Relaxed point defects in SnZnAl3P5 (P1)

Each is one defect in a periodic cell, named by the atoms that it adds and removes. Nearby atoms may have rearranged, and its site needn't be the most stable one. Unless it was free, the lattice is the bulk crystal's, which may come from another functional.

One P vacancy (Al15P24Sn5Zn5, charge +3), relaxed in r2SCAN:
49
Lattice="-8.7689 -0.0012 5.5444 0.0003 -8.7693 5.5469 4.3868 4.3838 8.3193" pbc="T T T"
Zn -0.859 -2.701 2.713
P 0.887 -1.773 4.042
P -4.382 -0.006 4.143
P -2.547 -3.441 4.219
Al -2.179 -5.454 5.264
Al -3.56 -1.724 5.506
Sn 0.024 -0.02 5.624
P -5.325 -2.561 6.844
P -3.502 -6.261 6.934
P -6.911 0.916 6.933
P -1.868 -0.927 6.961
P 1.842 0.942 7.013
Al -2.658 -7.982 8.328
Sn -4.384 -4.373 8.307
Al -6.083 -0.845 8.313
Al 2.649 -0.815 8.346
Al -2.681 0.865 8.315
Al 0.86 2.676 8.283
Sn 4.368 4.327 8.34
Al 1.07 -6.519 8.622
Zn -1.058 -2.304 8.605
P 0.945 -1.821 9.639
P -0.935 1.848 9.612
P -0.945 -6.965 9.663
P -4.378 0 9.686
P -6.227 -5.331 9.761
P -2.589 -3.507 9.823
P 2.546 3.429 9.77
Al -6.631 -3.296 10.752
Zn -5.183 -7.034 11.055
Al 1.694 -3.537 11.084
Al -3.489 -1.685 11.068
Sn -0.012 0.03 11.075
Zn -5.231 1.706 11.087
Al -1.73 3.536 11.117
Al -1.694 -5.241 11.158
P -3.442 -6.218 12.402
P 3.487 -2.588 12.39
P -5.267 -2.526 12.446
P -3.459 2.558 12.398
P 0.022 -4.366 12.476
P -1.809 -0.911 12.533
Zn -0.905 -2.674 13.835
Al -2.679 0.857 13.834
Sn -4.326 -4.409 13.861
P -4.373 0.001 15.213
P -6.171 -5.275 15.318
P -2.551 -3.457 15.336
Al -3.529 -1.695 16.565

One P vacancy (Al15P24Sn5Zn5, charge -3), loosely relaxed in r2SCAN:
49
Lattice="-8.7689 -0.0012 5.5444 0.0003 -8.7693 5.5469 4.3868 4.3838 8.3193" pbc="T T T"
Zn -0.907 -2.658 2.773
P 0.879 -1.818 4.083
P -4.343 -0.015 4.144
P -2.586 -3.491 4.24
Al -3.502 -1.732 5.531
Sn -8.752 -0.015 5.547
Al -1.619 -5.197 5.586
Sn 0.029 0.006 5.579
P -3.408 -6.188 6.837
P 0.169 -4.3 6.875
P -5.296 -2.569 6.873
P -1.825 -0.947 7.017
P -6.934 0.929 6.998
P 1.846 0.976 7.009
Al 2.963 -0.895 8.088
Al -2.648 -7.895 8.302
Al 0.917 -6.044 8.284
Al 0.831 2.687 8.262
Sn -4.328 -4.408 8.376
Zn -0.855 -2.697 8.383
Al -6.139 -0.845 8.362
Al -2.72 0.794 8.382
P 1.081 -1.807 9.514
P -0.903 -6.909 9.622
P -0.92 1.784 9.649
P -6.217 -5.333 9.735
P 2.531 3.465 9.741
P -4.428 -0.092 9.767
P -2.681 -3.393 9.958
Al 1.738 -3.53 11.009
Zn -5.261 1.748 11.012
Zn -5.198 -7.034 11.083
Al -1.778 -5.244 11.141
Al -6.677 -3.365 11.055
Sn -0.041 -0.142 11.104
Al -1.709 3.508 11.125
Al -4.334 -1.922 11.469
P 0.016 -4.346 12.428
P 3.478 -2.557 12.391
P -3.445 2.53 12.423
P -3.431 -6.272 12.481
P -2.054 -1.023 12.482
Sn -4.411 -4.13 13.606
Zn -0.91 -2.628 13.845
Al -2.648 0.8 13.866
P -6.128 -5.26 15.236
P -2.537 -3.533 15.338
P -4.356 0.029 15.287
Al -3.473 -1.761 16.568

One P vacancy (Al15P24Sn5Zn5, charge +1), loosely relaxed in r2SCAN:
49
Lattice="-8.7689 -0.0012 5.5444 0.0003 -8.7693 5.5469 4.3868 4.3838 8.3193" pbc="T T T"
Zn -0.933 -2.666 2.705
P 0.865 -1.83 4.076
P -4.387 -0.046 4.109
P -2.571 -3.482 4.219
Al -1.755 -5.283 5.51
Al -3.497 -1.729 5.498
Sn 0.027 0.004 5.586
Sn -8.479 0.171 5.839
P -3.476 -6.238 6.837
P -5.31 -2.559 6.827
P -0.027 -4.369 6.853
P -1.83 -0.936 6.981
P 1.832 0.923 7.036
Al -2.686 -7.96 8.262
Sn -4.356 -4.412 8.295
Zn -0.861 -2.658 8.322
Al -2.646 0.844 8.303
Al 0.894 2.696 8.297
Al 0.716 -5.933 8.369
Al 2.653 -0.861 8.362
Al -5.993 -1.107 8.529
P -0.965 -6.974 9.631
P -0.923 1.831 9.625
P -6.243 -5.295 9.721
P 0.939 -1.858 9.655
P -4.383 0.05 9.706
P 2.605 3.493 9.722
P -2.563 -3.471 9.776
Zn -4.97 -6.909 10.797
Al -1.722 -5.234 11.12
Al 1.753 -3.557 11.109
Al -7.046 -3.523 11.068
Al -3.517 -1.718 11.055
Sn -0.006 -0.021 11.089
Al -1.782 3.501 11.118
Zn -5.248 1.764 11.154
P -3.462 -6.219 12.419
P 0.014 -4.394 12.447
P 3.505 -2.621 12.444
P -5.321 -2.548 12.386
P -1.851 -0.914 12.527
P -3.486 2.648 12.493
Zn -0.886 -2.677 13.816
Al -2.715 0.873 13.825
Sn -4.387 -4.378 13.861
P -4.38 -0.007 15.236
P -6.225 -5.362 15.261
P -2.559 -3.478 15.31
Al -3.562 -1.749 16.588

One P vacancy (Al15P24Sn5Zn5, charge -1), loosely relaxed in r2SCAN:
49
Lattice="-8.7689 -0.0012 5.5444 0.0003 -8.7693 5.5469 4.3868 4.3838 8.3193" pbc="T T T"
Zn -0.914 -2.605 2.751
P 0.899 -1.832 4.125
P -4.378 -0.024 4.1
P -2.569 -3.449 4.272
Al -1.698 -5.272 5.548
Al -3.569 -1.709 5.547
Sn -0.046 -0.058 5.603
P -3.48 -6.16 6.87
P 0.128 -4.661 6.949
P -5.426 -2.332 6.917
P -1.852 -1.023 7.039
P 1.812 0.908 7
Al 1.112 -6.664 8.243
Al -2.661 -7.923 8.265
Sn -4.426 -4.267 8.28
Zn -0.822 -2.855 8.269
Al 2.647 -0.854 8.343
Al 0.886 2.681 8.275
Al -2.652 0.789 8.351
Al -6.289 -0.434 8.481
P -0.886 -7.015 9.603
P 0.896 -1.849 9.602
P -0.915 1.827 9.631
P -6.251 -5.284 9.702
P 2.57 3.504 9.693
P -2.565 -3.497 9.791
P -4.342 0.012 9.759
Zn -4.96 -6.882 10.788
Al 1.711 -3.559 11.026
Al -1.688 -5.287 11.08
Al -7.077 -3.561 11.106
Al -3.495 -1.723 11.086
Sn 0.015 -0.023 11.111
Zn -5.211 1.763 11.126
Al -1.781 3.51 11.122
Sn -8.573 -8.515 11.253
P 3.4 -2.558 12.327
P -3.426 -6.257 12.426
P 0.004 -4.38 12.437
P -5.307 -2.576 12.403
P -3.496 2.657 12.471
P -1.838 -0.879 12.575
Zn -0.86 -2.652 13.839
Sn -4.383 -4.416 13.887
Al -2.691 0.954 13.866
P -4.398 0.036 15.223
P -6.22 -5.366 15.272
P -2.555 -3.465 15.316
Al -3.588 -1.721 16.567

One P vacancy (Al15P24Sn5Zn5, charge -2, atomic moments summing to 0.4 μB), loosely relaxed in r2SCAN:
49
Lattice="-8.7689 -0.0012 5.5444 0.0003 -8.7693 5.5469 4.3868 4.3838 8.3193" pbc="T T T"
Zn -0.911 -2.696 2.72
P 0.865 -1.808 4.051
P -2.588 -3.502 4.222
P -4.341 -0.006 4.156
Al -3.508 -1.737 5.52
Sn -8.749 -0.016 5.547
Al -1.636 -5.202 5.584
Sn -0.003 0.013 5.553
P -3.404 -6.179 6.861
P 0.126 -4.296 6.902
P -5.305 -2.565 6.865
P -1.832 -0.96 7.009
P -6.934 0.932 6.998
P 1.827 0.962 6.98
Al 2.824 -0.918 8.079
Al -2.649 -7.9 8.305
Al 0.928 -6.042 8.284
Al 0.837 2.678 8.264
Sn -4.352 -4.398 8.372
Zn -0.901 -2.697 8.395
Al -6.133 -0.841 8.351
Al -2.711 0.786 8.37
P 1.031 -1.84 9.533
P -0.905 -6.894 9.61
P -0.926 1.791 9.641
P 2.534 3.462 9.739
P -6.221 -5.272 9.787
P -4.42 -0.092 9.764
P -2.698 -3.406 9.964
Al 1.757 -3.544 11.021
Zn -5.259 1.749 11.007
Zn -5.209 -7.026 11.087
Al -6.804 -3.313 11.095
Sn -0.038 -0.117 11.082
Al -1.698 3.507 11.142
Al -1.771 -5.255 11.152
Al -4.148 -1.896 11.429
P 0.026 -4.357 12.427
P 3.483 -2.551 12.4
P -3.447 2.529 12.417
P -3.429 -6.278 12.481
P -1.986 -1.026 12.509
Sn -4.311 -4.145 13.654
Zn -0.856 -2.649 13.87
Al -2.646 0.807 13.853
P -6.107 -5.252 15.224
P -4.373 -0.034 15.212
P -2.487 -3.504 15.381
Al -3.469 -1.742 16.595

One Zn vacancy (Al15P25Sn5Zn4, charge -2), loosely relaxed in r2SCAN:
49
Lattice="-8.7689 -0.0012 5.5444 0.0003 -8.7693 5.5469 4.3868 4.3838 8.3193" pbc="T T T"
Zn -0.864 -2.657 2.758
P 0.937 -1.823 4.097
P -2.553 -3.473 4.246
P -4.384 0.053 4.196
Al -3.535 -1.682 5.474
Al -1.732 -5.249 5.59
Sn -8.704 0.021 5.615
Sn 0.004 -0.009 5.559
P -3.457 -6.203 6.897
P 0.016 -4.39 6.915
P -5.302 -2.547 6.861
P -1.842 -0.918 6.988
P 1.837 0.915 7.019
P -6.848 0.98 6.951
Al -2.704 -7.941 8.349
Al 0.88 -6.149 8.264
Zn -0.876 -2.673 8.287
Al 2.667 -0.87 8.348
Al -6.138 -0.801 8.311
Al -2.687 0.906 8.273
Al 0.873 2.675 8.288
Sn -4.441 -4.408 8.382
P -0.925 -6.935 9.639
P 0.923 -1.831 9.642
P -0.926 1.84 9.628
P -4.371 0.003 9.679
P -6.205 -5.38 9.828
P -2.554 -3.474 9.786
P 2.552 3.468 9.761
Al -7.036 -3.566 11.048
Al -3.521 -1.718 11.046
Al 1.727 -3.534 11.088
Sn 0.011 0.002 11.101
Zn -5.241 1.731 11.072
Al -1.774 -5.268 11.165
Al -1.669 3.556 11.164
P -3.548 -6.255 12.348
P -5.299 -2.565 12.407
P 3.465 -2.559 12.417
P -3.454 2.572 12.418
P 0.007 -4.381 12.46
P -1.836 -0.918 12.532
Sn -4.329 -4.44 13.857
Zn -0.855 -2.659 13.87
Al -2.661 0.875 13.859
P -4.371 -0.001 15.231
P -6.217 -5.302 15.296
P -2.55 -3.461 15.348
Al -3.484 -1.689 16.642

One Zn vacancy (Al15P25Sn5Zn4, charge -1, atomic moments summing to 0.5 μB), loosely relaxed in r2SCAN:
49
Lattice="-8.7689 -0.0012 5.5444 0.0003 -8.7693 5.5469 4.3868 4.3838 8.3193" pbc="T T T"
Zn -0.855 -2.643 2.767
P -4.315 -0.1 4.049
P 0.937 -1.839 4.116
P -2.539 -3.447 4.257
Al -1.712 -5.239 5.588
Al -3.513 -1.721 5.579
Sn -8.721 0.038 5.63
Sn 0.001 -0.011 5.557
P -3.47 -6.168 6.873
P 0.029 -4.396 6.924
P -5.32 -2.539 6.88
P -6.836 0.949 6.937
P -1.827 -0.906 7.028
P 1.82 0.925 7.021
Al 0.911 -6.156 8.249
Al -2.626 -7.84 8.302
Zn -0.869 -2.684 8.305
Al 2.658 -0.87 8.334
Al -6.152 -0.804 8.333
Al -2.698 0.919 8.291
Al 0.856 2.686 8.298
Sn -4.448 -4.401 8.39
P -0.895 -6.905 9.647
P 0.922 -1.82 9.647
P -4.375 -0.002 9.685
P -0.933 1.842 9.654
P -6.172 -5.43 9.823
P -2.558 -3.481 9.79
P 2.533 3.477 9.783
Al -7.027 -3.604 11.042
Al 1.739 -3.526 11.085
Al -3.523 -1.724 11.051
Sn 0.012 0.006 11.129
Zn -5.259 1.719 11.065
Al -1.8 3.553 11.113
Al -1.755 -5.252 11.177
P -3.518 -6.272 12.329
P -5.309 -2.584 12.395
P 3.48 -2.548 12.409
P -3.498 2.577 12.435
P 0.023 -4.367 12.462
P -1.845 -0.916 12.544
Sn -4.339 -4.462 13.821
Zn -0.864 -2.662 13.866
Al -2.673 0.878 13.864
P -4.392 0.012 15.226
P -6.208 -5.301 15.288
P -2.586 -3.436 15.325
Al -3.482 -1.66 16.638

One Al vacancy (Al14P25Sn5Zn5, charge -3), relaxed in r2SCAN:
49
Lattice="-8.7689 -0.0012 5.5444 0.0003 -8.7693 5.5469 4.3868 4.3838 8.3193" pbc="T T T"
Zn -0.758 -2.613 2.817
P 1.014 -1.937 4.205
P -4.37 -0.018 4.153
P -2.509 -3.474 4.26
Al -3.509 -1.736 5.534
Sn 0.048 -0.083 5.484
Sn 0.013 -8.749 5.578
Al -1.664 -5.238 5.661
P 0.096 -4.367 6.834
P -3.469 -6.22 6.855
P -5.3 -2.563 6.89
P -1.815 -0.927 6.99
P -6.926 0.94 7.016
P 1.826 0.898 7.015
Al 0.788 -6.043 8.228
Zn -0.863 -2.779 8.246
Al -2.671 -7.898 8.314
Al 2.729 -0.906 8.313
Al -2.684 0.848 8.295
Al 0.875 2.659 8.27
Sn -4.471 -4.474 8.404
Al -6.204 -0.872 8.388
P 0.933 -1.833 9.616
P -0.916 1.815 9.631
P -0.93 -6.936 9.652
P -4.383 -0.019 9.678
P -2.593 -3.456 9.783
P 2.545 3.457 9.767
P -6.311 -5.181 9.86
Zn -5.306 -6.974 11
Al -1.766 -5.237 11.107
Al 1.729 -3.534 11.067
Al -3.582 -1.744 11.117
Sn 0.054 -0.021 11.126
Zn -5.265 1.711 11.053
Al -1.724 3.523 11.126
P -5.395 -2.576 12.341
P -3.486 -6.204 12.419
P 0 -4.39 12.444
P 3.469 -2.546 12.392
P -3.466 2.552 12.424
P -1.83 -0.917 12.524
Sn -4.413 -4.305 13.823
Zn -0.874 -2.67 13.861
Al -2.655 0.851 13.885
P -6.233 -5.315 15.273
P -2.565 -3.487 15.342
P -4.365 0.002 15.26
Al -3.43 -1.693 16.651

One Al vacancy (Al14P25Sn5Zn5, charge -2, atomic moments summing to 0.5 μB), relaxed in r2SCAN:
49
Lattice="-8.7689 -0.0012 5.5444 0.0003 -8.7693 5.5469 4.3868 4.3838 8.3193" pbc="T T T"
Zn -0.753 -2.617 2.811
P -4.355 -0.029 4.146
P -2.523 -3.46 4.23
P 0.995 -1.949 4.22
Al -3.512 -1.739 5.538
Sn 0.061 -0.07 5.494
Al -1.755 -5.267 5.557
Sn -8.757 -0.002 5.57
P -3.486 -6.202 6.891
P -5.306 -2.56 6.897
P -0.096 -4.44 6.979
P -1.817 -0.904 6.976
P -6.904 0.905 7.004
P 1.839 0.91 7.009
Al -2.66 -7.911 8.306
Al 0.884 -6.123 8.275
Zn -0.871 -2.64 8.302
Al 2.744 -0.897 8.298
Al -2.69 0.863 8.292
Al 0.879 2.667 8.263
Sn -4.488 -4.435 8.433
Al -6.2 -0.892 8.414
P -0.916 -6.93 9.634
P 0.953 -1.811 9.619
P -0.921 1.829 9.614
P -4.381 -0.013 9.679
P -2.582 -3.45 9.79
P 2.552 3.448 9.763
P -6.327 -5.242 9.874
Zn -5.282 -7.011 10.997
Al -1.742 -5.233 11.104
Al 1.723 -3.537 11.053
Al -3.582 -1.729 11.121
Sn 0.032 -0.003 11.104
Zn -5.25 1.714 11.057
Al -1.716 3.524 11.123
P -5.406 -2.579 12.327
P -3.478 -6.199 12.397
P 0.011 -4.38 12.442
P 3.469 -2.563 12.382
P -3.453 2.552 12.42
P -1.827 -0.914 12.523
Sn -4.388 -4.297 13.804
Zn -0.869 -2.664 13.858
Al -2.652 0.854 13.883
P -6.194 -5.304 15.271
P -2.552 -3.486 15.336
P -4.362 0.008 15.258
Al -3.443 -1.702 16.632

One Sn vacancy (Al15P25Sn4Zn5, charge -4), relaxed in r2SCAN:
49
Lattice="-8.7689 -0.0012 5.5444 0.0003 -8.7693 5.5469 4.3868 4.3838 8.3193" pbc="T T T"
Zn -0.941 -2.574 2.661
P 0.927 -1.83 4.074
P -4.4 0.026 4.139
P -2.544 -3.462 4.261
Al -1.683 -5.328 5.489
Al -3.557 -1.705 5.484
Sn 0.034 0.003 5.549
P -5.333 -2.544 6.848
P -3.426 -6.233 6.88
P 0.014 -4.413 6.91
P -7.092 0.841 6.923
P -1.849 -0.919 6.965
P 1.855 0.936 7.01
Al -2.647 -8.055 8.244
Al 0.952 -6.198 8.229
Sn -4.401 -4.405 8.305
Zn -0.862 -2.677 8.273
Al -6.155 -0.746 8.279
Al -2.671 0.854 8.325
Al 2.67 -0.836 8.357
Al 0.969 2.717 8.374
P -0.921 -6.949 9.602
P 0.919 -1.832 9.633
P -0.915 1.84 9.604
P 2.692 3.547 9.627
P -4.378 -0.03 9.684
P -6.239 -5.326 9.754
P 2.531 -5.288 9.794
P -2.553 -3.49 9.781
Al -1.688 -5.265 11.125
Al -7.064 -3.534 11.068
Al -3.492 -1.716 11.059
Sn 0.016 0.014 11.104
Zn -5.12 1.767 11.13
Zn -5.358 -7.11 11.164
Al 1.829 -3.453 11.161
Al -1.808 3.449 11.207
P -3.453 -6.209 12.406
P 0.054 -4.4 12.45
P -5.296 -2.567 12.407
P 3.538 -2.655 12.498
P -3.512 2.704 12.529
P -1.812 -0.947 12.555
Al -2.711 0.948 13.741
Sn -4.366 -4.412 13.929
Zn -0.841 -2.703 13.866
P -4.341 0.013 15.208
P -2.534 -3.475 15.369
Al -3.631 -1.742 16.644

One Sn vacancy (Al15P25Sn4Zn5, charge -3, atomic moments summing to 0.5 μB), relaxed in r2SCAN:
49
Lattice="-8.7689 -0.0012 5.5444 0.0003 -8.7693 5.5469 4.3868 4.3838 8.3193" pbc="T T T"
Zn -0.898 -2.617 2.697
P 0.94 -1.832 4.085
P -4.365 0.03 4.128
P -2.539 -3.459 4.262
Al -1.68 -5.335 5.474
Al -3.54 -1.701 5.492
Sn 0.021 -0.004 5.546
P -3.427 -6.224 6.863
P 0.007 -4.416 6.899
P -5.309 -2.541 6.87
P -7.063 0.814 6.909
P -1.848 -0.91 6.98
P 1.83 0.933 7.014
Al -2.623 -8.003 8.241
Al 0.932 -6.202 8.193
Sn -4.394 -4.416 8.318
Zn -0.865 -2.68 8.271
Al -6.142 -0.759 8.3
Al -2.672 0.872 8.329
Al 0.939 2.721 8.337
Al 2.663 -0.839 8.357
P -0.908 -6.941 9.599
P 0.91 -1.826 9.626
P -0.929 1.861 9.639
P -4.376 -0.002 9.708
P 2.651 3.482 9.678
P -6.235 -5.333 9.762
P 2.512 -5.288 9.762
P -2.553 -3.48 9.781
Al -1.692 -5.256 11.117
Al -7.057 -3.541 11.076
Al 1.818 -3.449 11.143
Al -3.497 -1.711 11.065
Sn 0.025 0.016 11.107
Zn -5.202 1.776 11.111
Zn -5.334 -7.107 11.151
Al -1.784 3.518 11.192
P -3.45 -6.206 12.4
P 0.045 -4.383 12.439
P -5.298 -2.563 12.409
P 3.533 -2.681 12.494
P -3.495 2.625 12.478
P -1.814 -0.927 12.552
Al -2.69 0.919 13.813
Sn -4.37 -4.412 13.916
Zn -0.847 -2.685 13.857
P -4.349 -0.004 15.222
P -2.545 -3.454 15.352
Al -3.629 -1.748 16.66

One interstitial P atom (Al15P26Sn5Zn5, charge +1), relaxed in r2SCAN:
51
Lattice="-8.7689 -0.0012 5.5444 0.0003 -8.7693 5.5469 4.3868 4.3838 8.3193" pbc="T T T"
Zn -1.742 -2.269 2.708
P -4.356 -0.011 4.152
P -2.67 -3.542 4.291
Al -3.471 -1.701 5.521
Sn 0.02 -0.053 5.51
Al -1.652 -5.279 5.568
Sn -8.714 -0.081 5.622
P -3.469 -6.126 6.836
P -5.221 -2.506 6.845
P 0.035 -4.384 6.932
P -1.785 -0.94 6.979
P -6.909 0.922 7.046
P 1.861 0.907 6.967
P -8.34 -2.505 7.735
Al 0.759 2.668 8.134
Al -2.754 -7.777 8.32
Al 0.89 -6.1 8.299
Sn -4.346 -4.336 8.314
Zn -0.839 -2.664 8.308
Al -5.936 -0.803 8.321
Al -2.609 0.862 8.291
Al 2.654 -0.825 8.381
P 2.263 3.762 9.534
P -0.916 -6.961 9.603
P 0.96 -1.844 9.641
P -0.89 1.81 9.617
P -7.529 -1.921 9.681
P -4.273 0.036 9.704
P -6.118 -5.345 9.792
P -2.537 -3.453 9.772
Zn -5.206 -7.091 11.111
Al -1.74 -5.246 11.072
Al 1.768 -3.539 11.083
Al -3.495 -1.719 11.061
Sn -0.041 -0.07 11.075
Zn -5.205 1.73 11.063
Al -1.686 3.485 11.128
Al -6.934 -3.649 11.19
P -3.427 -6.218 12.41
P -0.023 -4.353 12.366
P 3.524 -2.601 12.427
P -3.431 2.525 12.415
P -5.247 -2.54 12.471
P -1.827 -0.952 12.537
Zn -0.826 -2.673 13.828
Al -2.541 0.877 13.844
Sn -4.315 -4.415 13.91
P -4.159 -0.165 15.239
P -6.183 -5.318 15.308
P -2.469 -3.513 15.334
Al -3.397 -1.85 16.708

One interstitial P atom (Al15P26Sn5Zn5, charge +3), loosely relaxed in r2SCAN:
51
Lattice="-8.7689 -0.0012 5.5444 0.0003 -8.7693 5.5469 4.3868 4.3838 8.3193" pbc="T T T"
Zn -1.171 -2.376 2.381
P -0.125 -3.885 3.838
P -2.485 -3.462 4.25
P 0.976 -1.895 4.185
P -4.381 0 4.152
Al -3.474 -1.625 5.55
Sn -0.063 0.008 5.628
Al -1.717 -5.305 5.677
P -5.252 -2.56 6.844
P -3.513 -6.176 6.884
P 0.024 -4.383 6.973
P -6.953 0.902 7.03
P 1.831 0.906 7.011
P -1.842 -0.939 7.068
Al 0.76 2.659 8.199
Al 0.877 -6.13 8.332
Zn -0.887 -2.689 8.347
Al -6.064 -0.875 8.284
Al -2.721 -7.828 8.35
Sn -4.363 -4.368 8.367
Al 2.572 -0.852 8.404
Al -2.714 0.852 8.353
P -0.935 -6.951 9.65
P -0.938 1.82 9.644
P 2.406 3.698 9.565
P 0.899 -1.863 9.674
P -4.418 -0.029 9.722
P -6.203 -5.309 9.807
P -2.56 -3.465 9.818
Sn -8.717 -8.747 11.055
Zn -5.234 -7.09 11.129
Al -1.766 -5.251 11.134
Al 1.696 -3.563 11.102
Al -3.49 -1.703 11.081
Sn -0.025 -0.033 11.076
Zn -5.272 1.707 11.065
Al -1.721 3.498 11.148
Al -6.909 -3.565 11.28
P -3.475 -6.222 12.444
P -0.045 -4.364 12.441
P 3.443 -2.544 12.403
P -3.492 2.543 12.404
P -5.207 -2.508 12.532
P -1.832 -0.905 12.591
Zn -0.865 -2.671 13.847
Sn -4.352 -4.43 13.947
Al -2.61 0.93 13.861
P -6.221 -5.321 15.334
P -2.503 -3.501 15.344
P -4.344 0.014 15.322
Al -3.453 -1.843 16.66

One interstitial P atom (Al15P26Sn5Zn5, charge -1), loosely relaxed in r2SCAN:
51
Lattice="-8.7689 -0.0012 5.5444 0.0003 -8.7693 5.5469 4.3868 4.3838 8.3193" pbc="T T T"
Zn -1.056 -2.32 2.986
P -4.344 -0.02 4.105
P -2.608 -3.522 4.231
P 0.879 -1.787 4.167
Al -1.743 -5.291 5.549
Al -3.533 -1.746 5.5
Sn 0.17 0.119 5.787
P -3.52 -6.174 6.834
P -5.352 -2.536 6.846
P -0.009 -4.46 6.88
P -1.845 -1.002 6.941
P -6.937 0.88 7.004
P 2.469 1 7.595
Zn -0.923 -2.744 8.245
Al 0.843 -6.154 8.278
Sn -4.425 -4.378 8.297
Al 2.68 -1.234 8.274
Al -2.679 0.731 8.281
Al 0.928 2.64 8.312
Al -2.688 -7.749 8.355
Al -6.173 -0.893 8.373
P -0.868 1.703 9.54
P -0.905 -6.957 9.641
P 0.917 -1.997 9.59
P -6.226 -5.399 9.722
P -4.4 -0.054 9.693
P -2.57 -3.521 9.767
P 2.452 3.686 9.79
Al -7.138 -3.628 10.97
Al -3.521 -1.773 11.037
Sn 0.057 -0.118 11.008
Al -1.568 3.464 10.978
Zn -5.251 -7.113 11.065
Al -1.717 -5.294 11.092
Al 1.738 -3.644 11.06
Zn -5.146 1.675 11.128
P -5.335 -2.785 12.238
P -3.3 2.631 12.251
P -3.435 -6.325 12.377
P 0.028 -4.461 12.443
P 3.45 -2.638 12.403
P -1.809 -0.914 12.464
Al -2.637 0.936 13.739
Sn -4.363 -4.53 13.833
Zn -0.86 -2.675 13.761
Sn -4.346 4.294 13.871
P -4.001 -0.88 14.772
P -4.729 1.175 14.854
P -2.475 -3.611 15.222
P -6.198 -5.429 15.303
Al -3.443 -2.009 16.67

One interstitial P atom (Al15P26Sn5Zn5, charge -3), loosely relaxed in r2SCAN:
51
Lattice="-8.7689 -0.0012 5.5444 0.0003 -8.7693 5.5469 4.3868 4.3838 8.3193" pbc="T T T"
Zn -0.776 -2.777 2.697
P -4.291 0.012 4.061
P -2.498 -3.452 4.222
Sn 0.061 -0.182 5.367
Al -3.465 -1.682 5.49
Sn -8.745 -0.02 5.54
Al -1.771 -5.286 5.557
P -5.536 -2.035 6.427
P -3.45 -6.293 6.811
P -0.17 -4.304 7.017
P -1.843 -0.835 6.996
P 1.746 0.919 6.98
P -7.007 0.988 7.073
Sn -3.687 -3.82 7.705
Al -2.619 -7.871 8.25
Al 0.744 -6.03 8.307
Al 2.52 -0.858 8.293
Al -6.075 -0.805 8.289
Al -2.674 0.877 8.343
Al 0.903 2.648 8.325
P -6.086 -4.214 8.365
Zn -0.968 -2.542 8.422
P -7.357 -2.515 9.245
P -0.976 -6.909 9.674
P 0.88 -1.811 9.682
P -4.39 0.009 9.717
P -0.921 1.84 9.669
P 2.468 -5.282 9.759
P 2.62 3.415 9.799
P -6.489 -5.579 10.049
P -2.528 -3.435 9.978
Zn -5.182 -7.189 11.125
Al 1.641 -3.536 11.121
Al -3.551 -1.714 11.11
Zn -5.341 1.738 11.067
Al -1.747 -5.255 11.175
Al -7.126 -3.701 11.249
Sn 0.004 0.016 11.162
Al -1.731 3.53 11.16
P -5.376 -2.577 12.42
P 3.407 -2.591 12.373
P -3.526 2.526 12.355
P -3.493 -6.194 12.476
P -0.015 -4.423 12.522
P -1.865 -0.898 12.589
Sn -4.419 -4.367 13.928
Zn -0.877 -2.668 13.856
Al -2.72 0.866 13.913
P -4.498 -0.12 15.121
P -2.56 -3.469 15.351
Al -3.562 -1.714 16.594

One interstitial P atom (Al15P26Sn5Zn5, charge +2, atomic moments summing to 0.5 μB), relaxed in r2SCAN:
51
Lattice="-8.7689 -0.0012 5.5444 0.0003 -8.7693 5.5469 4.3868 4.3838 8.3193" pbc="T T T"
Zn -1.766 -2.316 2.777
P 1.153 -1.889 4.142
P -4.356 -0.021 4.147
P -2.704 -3.564 4.348
Sn -0.017 -0.015 5.533
Al -1.647 -5.299 5.596
Al -3.514 -1.696 5.551
Sn -8.66 -0.034 5.557
P -3.459 -6.17 6.841
P 0.038 -4.385 6.937
P -5.265 -2.551 6.879
P -1.801 -0.948 6.992
P -6.891 0.928 7.038
P 1.859 0.903 6.952
P -8.306 -2.407 7.652
Al 0.784 2.645 8.152
Al -2.726 -7.804 8.341
Al 0.903 -6.096 8.297
Sn -4.323 -4.375 8.336
Zn -0.824 -2.664 8.309
Al -5.954 -0.801 8.336
Al 2.636 -0.829 8.345
Al -2.615 0.864 8.295
P -0.906 -6.947 9.608
P 0.967 -1.833 9.644
P -0.889 1.818 9.62
P 2.365 3.715 9.553
P -4.277 0.018 9.706
P -6.119 -5.344 9.797
P -2.514 -3.457 9.773
Zn -5.216 1.722 11.038
Zn -5.187 -7.088 11.107
Al -1.723 -5.242 11.094
Al 1.77 -3.538 11.078
Al -3.493 -1.736 11.053
Sn -0.051 -0.071 11.075
Al -1.693 3.508 11.11
Al -6.955 -3.644 11.173
P -3.42 -6.214 12.413
P 0.01 -4.364 12.394
P 3.519 -2.577 12.409
P -3.434 2.525 12.383
P -5.255 -2.539 12.45
P -1.818 -0.995 12.538
Zn -0.819 -2.703 13.846
Al -2.531 0.853 13.775
Sn -4.327 -4.409 13.899
P -4.197 -0.086 15.236
P -6.181 -5.313 15.306
P -2.495 -3.482 15.328
Al -3.404 -1.802 16.7
